Relaxed structures from a DFT study of these cases:
- off-center Ni on Zr's site in ZrSi2 (Cmcm)
- Ni on Si's site in ZrSi2 (Cmcm)

They can include metastable forms and reference structures, such as a clean host or a free molecule. Learned potentials proposed many of the starting structures, and made any amorphous part.

A periodic cell (NiSi144Zr71), relaxed in r2SCAN:
216
Lattice="-11.0661 0 10.9963 -11.0661 0 -10.9963 0 -14.8708 10.9963" pbc="T T T"
Si -12.916 -0.686 -8.309
Si -9.227 -0.767 -8.249
Si -9.229 -3.711 -6.417
Zr -11.078 -1.569 -6.429
Si -11.075 -8.211 -4.576
Zr -12.915 -5.864 -4.581
Zr -9.228 -5.861 -4.582
Si -11.071 -3.721 -4.589
Si -7.381 -3.722 -4.581
Si -16.595 -0.766 -4.591
Si -12.915 -0.766 -4.591
Si -9.229 -0.773 -4.593
Si -5.548 -0.732 -4.562
Si -12.912 -3.716 -2.752
Si -9.222 -3.712 -2.754
Zr -14.755 -1.575 -2.754
Zr -11.07 -1.577 -2.753
Si -11.071 -6.674 -2.748
Si -5.539 -3.715 -2.748
Zr -7.388 -1.584 -2.741
Zr -11.071 -13.308 -0.923
Si -12.91 -11.157 -0.876
Si -9.231 -11.163 -0.917
Si -14.755 -8.218 -0.902
Si -11.065 -8.205 -0.915
Si -7.381 -8.203 -0.915
Zr -16.597 -5.863 -0.916
Zr -12.912 -5.863 -0.916
Zr -9.224 -5.865 -0.917
Zr -5.534 -5.867 -0.917
Si -14.755 -3.724 -0.917
Si -11.066 -3.723 -0.918
Si -7.378 -3.728 -0.92
Si -20.284 -0.777 -0.92
Si -16.598 -0.768 -0.918
Si -12.912 -0.768 -0.918
Si -9.225 -0.777 -0.92
Si -5.506 -0.73 -0.926
Si -1.872 -0.73 -0.926
Si -7.379 -11.15 0.916
Si -11.064 -11.148 0.911
Zr -12.897 -8.984 0.935
Zr -9.22 -9.01 0.92
Si -14.755 -6.663 0.92
Si -11.062 -6.662 0.92
Si -7.378 -6.667 0.917
Si -16.601 -3.714 0.916
Si -12.909 -3.714 0.916
Si -9.213 -3.708 0.917
Si -5.536 -3.715 0.907
Zr -18.444 -1.576 0.914
Zr -14.755 -1.577 0.918
Zr -11.066 -1.576 0.914
Zr -7.38 -1.578 0.899
Zr -3.689 -1.585 0.92
Si -14.755 -10.996 1.088
Zr -11.09 -13.294 2.723
Zr -7.385 -13.299 2.742
Si -3.689 -8.206 2.749
Zr -5.532 -5.865 2.75
Zr -1.845 -5.865 2.75
Si -7.371 -3.718 2.742
Si -3.689 -3.717 2.731
Si -0.006 -3.718 2.742
Si -16.601 -0.772 2.748
Si -12.909 -0.772 2.748
Si -9.216 -0.767 2.747
Si -5.528 -0.686 2.687
Zr -14.755 -13.262 2.759
Si -9.227 -11.16 2.751
Si -16.615 -11.137 2.777
Si -12.895 -11.137 2.777
Si -18.454 -8.194 2.759
Si -14.755 -8.186 2.763
Si -11.055 -8.194 2.759
Si -7.375 -8.204 2.751
Zr -20.293 -5.859 2.751
Zr -16.602 -5.855 2.753
Zr -12.907 -5.855 2.753
Zr -9.217 -5.859 2.751
Si -18.448 -3.721 2.751
Si -14.755 -3.719 2.756
Si -11.062 -3.721 2.751
Si -12.915 -14.102 4.572
Si -9.229 -14.092 4.575
Si -7.37 -11.157 4.594
Si -14.755 -11.13 4.61
Si -11.057 -11.148 4.588
Si -3.689 -11.149 4.596
Zr -16.605 -8.998 4.595
Zr -12.904 -8.998 4.595
Zr -9.217 -9.015 4.588
Zr -5.533 -9.015 4.583
Si -18.45 -6.661 4.587
Si -14.755 -6.652 4.589
Si -11.06 -6.661 4.587
Si -7.373 -6.673 4.585
Si -3.689 -6.68 4.587
Si -16.6 -3.709 4.586
Si -12.91 -3.709 4.586
Si -9.214 -3.711 4.58
Si -5.526 -3.709 4.573
Si -1.851 -3.709 4.573
Zr -18.447 -1.576 4.58
Zr -14.755 -1.57 4.591
Zr -11.062 -1.576 4.58
Zr -7.365 -1.569 4.567
Zr -3.689 -1.56 4.555
Zr -18.442 -13.297 6.412
Zr -14.755 -13.292 6.415
Zr -11.068 -13.297 6.412
Zr -7.37 -13.314 6.42
Zr -3.689 -13.308 6.395
Si -16.601 -11.153 6.421
Si -12.908 -11.153 6.421
Si -9.211 -11.166 6.422
Si -5.528 -11.173 6.422
Si -1.849 -11.173 6.422
Si -18.45 -8.201 6.419
Si -14.755 -8.196 6.42
Si -11.059 -8.201 6.419
Si -7.368 -8.211 6.42
Si -3.689 -8.226 6.422
Zr -16.604 -5.861 6.417
Zr -12.906 -5.861 6.417
Zr -9.215 -5.861 6.414
Zr -5.528 -5.864 6.415
Si -14.755 -3.719 6.426
Si -11.062 -3.722 6.415
Si -7.372 -3.721 6.407
Si -3.689 -3.719 6.404
Si -9.215 -0.773 6.404
Si -12.895 -0.732 6.435
Si -16.597 -14.106 8.244
Si -12.912 -14.106 8.244
Si -9.215 -14.116 8.243
Si -18.447 -11.15 8.249
Si -11.063 -11.15 8.249
Zr -20.29 -9.015 8.249
Zr -9.219 -9.015 8.249
Si -18.449 -6.667 8.249
Si -14.755 -6.663 8.249
Si -11.061 -6.667 8.249
Si -7.373 -6.674 8.248
Si -12.905 -3.715 8.249
Si -9.221 -3.712 8.242
Si -5.532 -3.716 8.245
Zr -14.755 -1.586 8.224
Zr -7.373 -1.577 8.244
Si -5.416 -14.057 8.301
Si -7.365 -11.164 8.265
Si -0.012 -11.164 8.265
Si -14.755 -11.147 8.251
Zr -16.601 -9.009 8.251
Zr -12.908 -9.009 8.251
Zr -5.525 -9.042 8.263
Zr -1.853 -9.042 8.263
Si -3.689 -6.688 8.251
Zr -11.055 -1.584 8.255
Si -3.689 -11.267 8.361
Zr -18.448 -13.3 10.078
Zr -14.755 -13.298 10.081
Zr -11.062 -13.3 10.078
Zr -7.373 -13.308 10.074
Si -16.601 -11.159 10.081
Si -12.908 -11.159 10.081
Si -9.212 -11.163 10.08
Si -5.534 -11.157 10.121
Si -14.755 -8.202 10.082
Si -11.063 -8.203 10.081
Si -7.378 -8.205 10.081
Zr -12.909 -5.867 10.079
Zr -9.219 -5.865 10.08
Si -14.755 -3.726 10.075
Si -11.065 -3.728 10.076
Si -7.378 -3.723 10.079
Ni -3.689 -12.525 10.543
Si -5.366 -13.968 11.788
Si -2.012 -13.968 11.788
Si -20.302 -14.109 11.906
Si -16.599 -14.106 11.914
Si -12.91 -14.106 11.914
Si -9.207 -14.109 11.906
Si -14.755 -11.151 11.917
Si -11.065 -11.15 11.912
Si -7.379 -11.148 11.907
Zr -16.6 -9.012 11.913
Zr -12.91 -9.012 11.913
Zr -9.223 -9.01 11.916
Zr -5.546 -8.984 11.931
Si -14.755 -6.666 11.913
Si -11.066 -6.667 11.913
Si -7.382 -6.662 11.916
Si -12.907 -3.715 11.904
Si -9.23 -3.708 11.913
Zr -11.063 -1.578 11.896
Zr -11.059 -13.299 13.738
Zr -7.353 -13.294 13.719
Si -16.602 -11.161 13.746
Si -12.907 -11.161 13.746
Si -9.216 -11.16 13.747
Si -11.068 -8.204 13.747
Zr -14.755 -13.298 13.752
Si -16.608 -14.114 15.574
Si -12.901 -14.114 15.574
Si -9.214 -14.092 15.572
Si -5.529 -14.102 15.568
Si -11.074 -11.157 15.59
Si -7.386 -11.148 15.584
Zr -12.911 -9.015 15.579
Zr -9.227 -9.015 15.584
Si -11.07 -6.673 15.582
Zr -11.074 -13.314 17.417
Si -9.232 -11.166 17.418
Si -9.228 -14.116 19.239
Si -13.028 -14.057 19.297

A periodic cell (NiSi143Zr72), relaxed in r2SCAN:
216
Lattice="-11.0661 0 10.9963 -11.0661 0 -10.9963 0 -14.8708 10.9963" pbc="T T T"
Si -9.226 -0.766 -8.254
Si -12.91 -0.762 -8.237
Si -12.91 -3.714 -6.414
Si -9.222 -3.713 -6.414
Zr -11.067 -1.575 -6.415
Si -11.067 -8.217 -4.582
Zr -12.91 -5.866 -4.58
Zr -9.223 -5.862 -4.582
Si -11.067 -3.725 -4.582
Si -7.378 -3.722 -4.58
Si -16.599 -0.767 -4.582
Si -12.91 -0.768 -4.579
Si -9.222 -0.767 -4.582
Si -5.532 -0.764 -4.588
Si -11.067 -6.679 -2.749
Si -16.599 -3.714 -2.749
Si -12.91 -3.716 -2.749
Si -9.221 -3.714 -2.749
Si -5.53 -3.708 -2.749
Zr -14.754 -1.576 -2.749
Zr -11.067 -1.576 -2.749
Zr -7.379 -1.573 -2.749
Si -1.844 -0.626 -0.988
Zr -11.06 -13.305 -0.905
Si -9.231 -11.166 -0.916
Si -14.753 -8.217 -0.916
Si -11.067 -8.217 -0.916
Si -7.379 -8.206 -0.916
Zr -16.597 -5.862 -0.917
Zr -12.91 -5.866 -0.918
Zr -9.223 -5.862 -0.917
Zr -5.535 -5.862 -0.915
Si -14.754 -3.725 -0.916
Si -11.067 -3.725 -0.916
Si -7.378 -3.722 -0.918
Si -20.289 -0.764 -0.91
Si -16.599 -0.767 -0.916
Si -12.91 -0.768 -0.919
Si -9.222 -0.767 -0.916
Si -5.532 -0.764 -0.91
Si -11.069 -11.154 0.911
Si -7.379 -11.148 0.914
Zr -12.91 -9.008 0.921
Zr -9.221 -9.009 0.918
Si -14.755 -6.674 0.915
Si -11.066 -6.674 0.915
Si -7.378 -6.668 0.916
Si -16.599 -3.713 0.916
Si -12.91 -3.714 0.916
Si -9.222 -3.713 0.916
Si -5.527 -3.709 0.916
Si -1.844 -3.709 0.912
Zr -18.442 -1.573 0.919
Zr -14.754 -1.575 0.916
Zr -11.067 -1.575 0.916
Zr -7.379 -1.573 0.919
Zr -3.675 -1.564 0.906
Zr -7.377 -13.295 2.749
Si -18.443 -8.202 2.749
Si -7.377 -8.202 2.749
Si -3.689 -8.203 2.747
Zr -16.599 -5.859 2.748
Zr -12.91 -5.861 2.746
Zr -9.222 -5.859 2.748
Si -18.443 -3.722 2.749
Si -7.377 -3.722 2.749
Si -3.686 -3.719 2.743
Si -12.91 -0.762 2.739
Si -5.529 -0.766 2.743
Zr -14.753 -13.294 2.757
Zr -11.067 -13.294 2.757
Si -12.91 -11.155 2.751
Si -9.222 -11.156 2.751
Si -14.755 -8.203 2.751
Si -11.066 -8.203 2.751
Zr -20.288 -5.859 2.75
Zr -5.533 -5.859 2.75
Zr -1.844 -5.861 2.752
Si -14.752 -3.719 2.755
Si -11.068 -3.719 2.755
Si -16.595 -0.766 2.756
Si -9.226 -0.766 2.756
Si -12.91 -14.103 4.59
Si -9.22 -14.105 4.583
Si -3.686 -11.154 4.587
Si -18.445 -11.148 4.584
Si -14.754 -11.146 4.583
Si -11.067 -11.146 4.583
Si -7.376 -11.148 4.584
Zr -16.599 -9.008 4.584
Zr -12.91 -9.007 4.585
Zr -9.221 -9.008 4.584
Zr -5.533 -9.009 4.58
Si -18.444 -6.668 4.582
Si -14.755 -6.663 4.581
Si -11.066 -6.663 4.581
Si -7.377 -6.668 4.582
Si -3.689 -6.674 4.583
Si -16.594 -3.709 4.583
Si -12.91 -3.709 4.586
Si -9.227 -3.709 4.583
Si -5.533 -3.713 4.582
Zr -18.445 -1.573 4.579
Zr -14.742 -1.564 4.592
Zr -11.079 -1.564 4.592
Zr -7.376 -1.573 4.579
Zr -3.688 -1.575 4.582
Zr -18.446 -13.299 6.418
Zr -14.756 -13.296 6.415
Zr -11.065 -13.296 6.415
Zr -7.375 -13.299 6.418
Zr -3.695 -13.305 6.403
Si -16.603 -11.158 6.416
Si -12.91 -11.156 6.416
Si -9.218 -11.158 6.416
Si -5.524 -11.166 6.414
Si -18.445 -8.206 6.414
Si -14.755 -8.196 6.416
Si -11.066 -8.196 6.416
Si -7.376 -8.206 6.414
Si -3.687 -8.217 6.415
Zr -16.601 -5.862 6.413
Zr -12.91 -5.86 6.413
Zr -9.219 -5.862 6.413
Zr -5.531 -5.862 6.415
Si -14.755 -3.715 6.419
Si -11.066 -3.715 6.419
Si -7.376 -3.722 6.416
Si -3.688 -3.725 6.414
Si -9.223 -0.764 6.408
Si -12.91 -0.626 6.486
Si -16.599 -14.108 8.247
Si -12.91 -14.104 8.247
Si -9.221 -14.108 8.247
Si -5.51 -14.112 8.247
Si -3.668 -11.184 8.247
Si -18.446 -11.149 8.247
Si -14.755 -11.146 8.247
Si -11.066 -11.146 8.247
Si -7.375 -11.149 8.247
Zr -20.286 -9.013 8.247
Zr -16.598 -9.009 8.247
Zr -12.91 -9.007 8.247
Zr -9.222 -9.009 8.247
Zr -5.535 -9.013 8.247
Zr -1.844 -9.019 8.247
Si -18.446 -6.67 8.247
Si -14.756 -6.658 8.247
Si -11.065 -6.658 8.247
Si -7.375 -6.67 8.247
Si -3.688 -6.679 8.247
Si -12.91 -3.7 8.247
Si -9.224 -3.708 8.247
Zr -14.777 -1.588 8.247
Zr -11.044 -1.588 8.247
Zr -7.376 -1.573 8.247
Zr -18.446 -13.299 10.077
Zr -14.756 -13.296 10.079
Zr -11.065 -13.296 10.079
Zr -7.375 -13.299 10.077
Zr -3.695 -13.305 10.092
Si -16.603 -11.158 10.078
Si -12.91 -11.156 10.078
Si -9.218 -11.158 10.078
Si -5.524 -11.166 10.081
Si -1.844 -11.183 10.071
Si -14.755 -8.196 10.079
Si -11.066 -8.196 10.079
Si -7.376 -8.206 10.08
Zr -12.91 -5.86 10.082
Zr -9.219 -5.862 10.082
Si -14.755 -3.715 10.076
Si -11.066 -3.715 10.076
Si -7.376 -3.722 10.078
Si -20.291 -14.088 11.914
Si -16.601 -14.105 11.912
Si -12.91 -14.103 11.904
Si -9.22 -14.105 11.912
Si -5.53 -14.088 11.914
Si -1.844 -14.119 11.924
Si -3.686 -11.154 11.907
Si -14.754 -11.146 11.912
Si -11.067 -11.146 11.912
Si -7.376 -11.148 11.91
Zr -16.599 -9.008 11.911
Zr -12.91 -9.007 11.909
Zr -9.221 -9.008 11.911
Zr -5.533 -9.009 11.915
Si -14.755 -6.663 11.913
Si -11.066 -6.663 11.913
Si -7.377 -6.668 11.913
Si -9.227 -3.709 11.912
Zr -11.079 -1.564 11.902
Zr -14.753 -13.294 13.737
Zr -11.067 -13.294 13.737
Zr -7.377 -13.295 13.745
Si -16.599 -11.156 13.744
Si -12.91 -11.155 13.743
Si -9.222 -11.156 13.744
Si -5.533 -11.156 13.747
Si -11.066 -8.203 13.743
Si -11.068 -3.719 13.739
Si -16.596 -14.088 15.577
Si -12.91 -14.119 15.567
Si -9.225 -14.088 15.577
Si -5.535 -14.105 15.579
Si -11.069 -11.154 15.584
Zr -12.91 -9.008 15.573
Zr -9.221 -9.009 15.576
Si -11.066 -6.674 15.58
Zr -11.06 -13.305 17.399
Si -12.91 -11.183 17.42
Si -9.231 -11.166 17.41
Ni -12.91 -14.164 19.244
Si -9.245 -14.112 19.244
Si -11.086 -11.184 19.244

A periodic cell (NiSi143Zr72), relaxed in r2SCAN:
216
Lattice="-11.0661 0 10.9963 -11.0661 0 -10.9963 0 -14.8708 10.9963" pbc="T T T"
Si -12.91 -0.734 -8.268
Si -9.22 -0.764 -8.248
Si -12.91 -3.715 -6.412
Si -9.224 -3.712 -6.414
Zr -11.07 -1.572 -6.42
Si -11.061 -8.207 -4.589
Zr -12.91 -5.867 -4.577
Zr -9.223 -5.863 -4.579
Si -11.068 -3.725 -4.584
Si -16.597 -0.77 -4.584
Si -12.91 -0.767 -4.584
Si -9.224 -0.77 -4.584
Si -5.535 -0.764 -4.581
Zr -14.753 -1.579 -2.75
Zr -11.068 -1.579 -2.75
Si -11.062 -6.704 -2.733
Si -16.597 -3.717 -2.748
Si -12.91 -3.722 -2.746
Si -9.224 -3.717 -2.748
Si -5.531 -3.709 -2.75
Zr -7.381 -1.576 -2.749
Si -11.175 -11.145 -2.637
Zr -11.03 -13.325 -0.916
Si -14.729 -8.308 -0.916
Si -11.092 -8.308 -0.916
Si -7.379 -8.205 -0.916
Zr -16.604 -5.861 -0.916
Zr -12.91 -5.876 -0.916
Zr -9.217 -5.861 -0.916
Zr -5.531 -5.859 -0.916
Si -14.753 -3.729 -0.916
Si -11.068 -3.729 -0.916
Si -7.381 -3.724 -0.916
Si -3.688 -3.715 -0.916
Si -20.286 -0.755 -0.916
Si -16.596 -0.77 -0.916
Si -12.91 -0.771 -0.916
Si -9.225 -0.77 -0.916
Si -5.534 -0.755 -0.916
Si -1.844 -0.717 -0.916
Si -14.646 -11.145 0.804
Si -11.175 -11.145 0.804
Si -7.383 -11.148 0.916
Zr -9.213 -9.01 0.919
Si -14.759 -6.704 0.9
Si -11.062 -6.704 0.9
Si -7.378 -6.671 0.917
Si -20.289 -3.709 0.917
Si -16.597 -3.717 0.915
Si -12.91 -3.722 0.913
Si -9.224 -3.717 0.915
Si -5.531 -3.709 0.917
Si -1.844 -3.707 0.916
Zr -18.44 -1.576 0.916
Zr -14.753 -1.579 0.917
Zr -11.068 -1.579 0.917
Zr -7.381 -1.576 0.916
Zr -3.688 -1.569 0.915
Zr -12.91 -8.976 0.955
Si -12.91 -11.153 2.744
Si -9.247 -11.157 2.722
Si -18.444 -8.204 2.75
Si -7.377 -8.204 2.75
Si -3.69 -8.2 2.748
Zr -20.289 -5.86 2.748
Zr -16.598 -5.863 2.746
Zr -12.91 -5.867 2.744
Zr -9.223 -5.863 2.746
Zr -5.532 -5.86 2.748
Zr -1.844 -5.859 2.748
Si -18.443 -3.724 2.748
Si -7.378 -3.724 2.748
Si -3.688 -3.717 2.743
Si -5.535 -0.764 2.749
Zr -14.759 -13.294 2.755
Zr -11.062 -13.294 2.755
Zr -7.374 -13.297 2.75
Si -5.534 -11.157 2.751
Si -14.76 -8.207 2.756
Si -11.061 -8.207 2.756
Si -14.753 -3.725 2.751
Si -11.068 -3.725 2.751
Si -16.597 -0.77 2.751
Si -12.91 -0.767 2.751
Si -9.224 -0.77 2.751
Si -12.91 -14.1 4.58
Si -9.222 -14.102 4.582
Si -18.443 -11.148 4.582
Si -14.754 -11.148 4.577
Si -11.067 -11.148 4.577
Si -7.377 -11.148 4.582
Si -3.688 -11.148 4.586
Zr -16.601 -9.008 4.584
Zr -12.91 -9.007 4.589
Zr -9.22 -9.008 4.584
Zr -5.535 -9.008 4.579
Si -18.443 -6.665 4.582
Si -14.755 -6.665 4.582
Si -11.066 -6.665 4.582
Si -7.377 -6.665 4.582
Si -3.689 -6.665 4.581
Si -16.597 -3.712 4.582
Si -12.91 -3.715 4.579
Si -9.224 -3.712 4.582
Si -5.531 -3.712 4.582
Zr -18.443 -1.578 4.582
Zr -14.75 -1.572 4.587
Zr -11.07 -1.572 4.587
Zr -7.377 -1.578 4.582
Zr -3.684 -1.572 4.576
Zr -18.44 -13.297 6.413
Zr -14.755 -13.295 6.415
Zr -11.066 -13.295 6.415
Zr -7.381 -13.297 6.413
Zr -3.693 -13.294 6.409
Si -16.6 -11.157 6.412
Si -12.91 -11.157 6.416
Si -9.221 -11.157 6.412
Si -5.508 -11.157 6.442
Si -1.844 -11.153 6.42
Si -18.443 -8.204 6.414
Si -14.756 -8.2 6.415
Si -11.065 -8.2 6.415
Si -7.378 -8.204 6.414
Si -3.694 -8.207 6.408
Zr -16.598 -5.86 6.415
Zr -12.91 -5.859 6.416
Zr -9.223 -5.86 6.415
Zr -5.532 -5.863 6.417
Si -18.444 -3.724 6.416
Si -14.754 -3.717 6.42
Si -11.066 -3.717 6.42
Si -7.377 -3.724 6.416
Si -3.687 -3.725 6.413
Si -9.22 -0.764 6.415
Si -12.91 -0.734 6.435
Si -16.596 -14.107 8.246
Si -12.91 -14.107 8.247
Si -9.225 -14.107 8.246
Si -5.54 -14.097 8.243
Si -18.449 -11.148 8.248
Si -14.755 -11.148 8.248
Si -11.066 -11.148 8.248
Si -7.372 -11.148 8.248
Zr -20.279 -9.01 8.245
Zr -16.597 -9.009 8.246
Zr -12.91 -9.008 8.248
Zr -9.223 -9.009 8.246
Zr -5.542 -9.01 8.245
Zr -1.844 -8.976 8.208
Si -18.444 -6.671 8.247
Si -14.754 -6.665 8.248
Si -11.067 -6.665 8.248
Si -7.377 -6.671 8.247
Si -12.91 -3.707 8.247
Si -9.223 -3.709 8.247
Zr -14.754 -1.569 8.248
Zr -11.067 -1.569 8.248
Zr -7.374 -1.576 8.248
Si -3.693 -6.704 8.263
Si -3.58 -11.145 8.359
Zr -18.433 -13.298 10.08
Zr -14.753 -13.297 10.08
Zr -11.067 -13.297 10.08
Zr -7.388 -13.298 10.08
Zr -3.724 -13.325 10.08
Si -20.29 -11.165 10.08
Si -16.597 -11.158 10.08
Si -12.91 -11.157 10.08
Si -9.223 -11.158 10.08
Si -5.531 -11.165 10.08
Ni -1.844 -11.171 10.08
Si -14.754 -8.2 10.08
Si -11.067 -8.2 10.08
Si -7.376 -8.205 10.08
Zr -12.91 -5.856 10.08
Zr -9.223 -5.859 10.08
Si -11.066 -3.715 10.08
Si -7.374 -3.724 10.08
Si -20.28 -14.097 11.917
Si -16.596 -14.107 11.914
Si -12.91 -14.107 11.913
Si -9.225 -14.107 11.914
Si -5.54 -14.097 11.917
Si -1.844 -14.005 11.896
Si -14.755 -11.148 11.912
Si -11.066 -11.148 11.912
Si -7.372 -11.148 11.912
Zr -16.597 -9.009 11.913
Zr -12.91 -9.008 11.912
Zr -9.223 -9.009 11.913
Zr -5.542 -9.01 11.915
Si -14.754 -6.665 11.912
Si -11.067 -6.665 11.912
Si -7.377 -6.671 11.913
Zr -11.067 -1.569 11.911
Zr -14.755 -13.295 13.745
Zr -11.066 -13.295 13.745
Zr -7.381 -13.297 13.747
Si -12.91 -11.157 13.744
Si -9.221 -11.157 13.747
Si -5.508 -11.157 13.718
Si -11.065 -8.2 13.745
Si -11.066 -3.717 13.74
Si -16.599 -14.102 15.578
Si -12.91 -14.1 15.58
Si -9.222 -14.102 15.578
Si -5.533 -14.102 15.579
Si -11.067 -11.148 15.583
Zr -12.91 -9.007 15.571
Zr -9.22 -9.008 15.576
Si -11.066 -6.665 15.578
Zr -11.062 -13.294 17.405
Si -9.247 -11.157 17.438
Si -9.214 -14.097 19.239
Si -12.91 -14.005 19.26
